Relaxed point defects in YCu4Al8 (I4/mmm)

Each is one defect in a periodic cell, named by the atoms that it adds and removes. Nearby atoms may have rearranged, and its site needn't be the most stable one. Unless it was free, the lattice is the bulk crystal's, which may come from another functional.

One interstitial H atom (Al8Cu4HY), relaxed in r2SCAN with the lattice free:
14
Lattice="0 0 5.1293 4.3844 -4.3844 -7.6939 4.3844 4.3844 7.6939" pbc="T T T"
H 4.43 -4.334 -4.78
Y 4.43 -4.334 -2.58
Cu 2.251 -2.155 -1.25
Cu 6.609 -2.155 -1.25
Al 4.43 -2.335 0.037
Cu 2.225 -2.129 1.315
Cu 6.635 -2.129 1.315
Al 4.43 -1.288 2.59
Al 2.045 0.05 2.602
Al 6.815 0.05 2.602
Al 4.43 1.388 2.59
Al 3.092 0.05 5.155
Al 5.768 0.05 5.155
Al 4.43 2.436 5.166
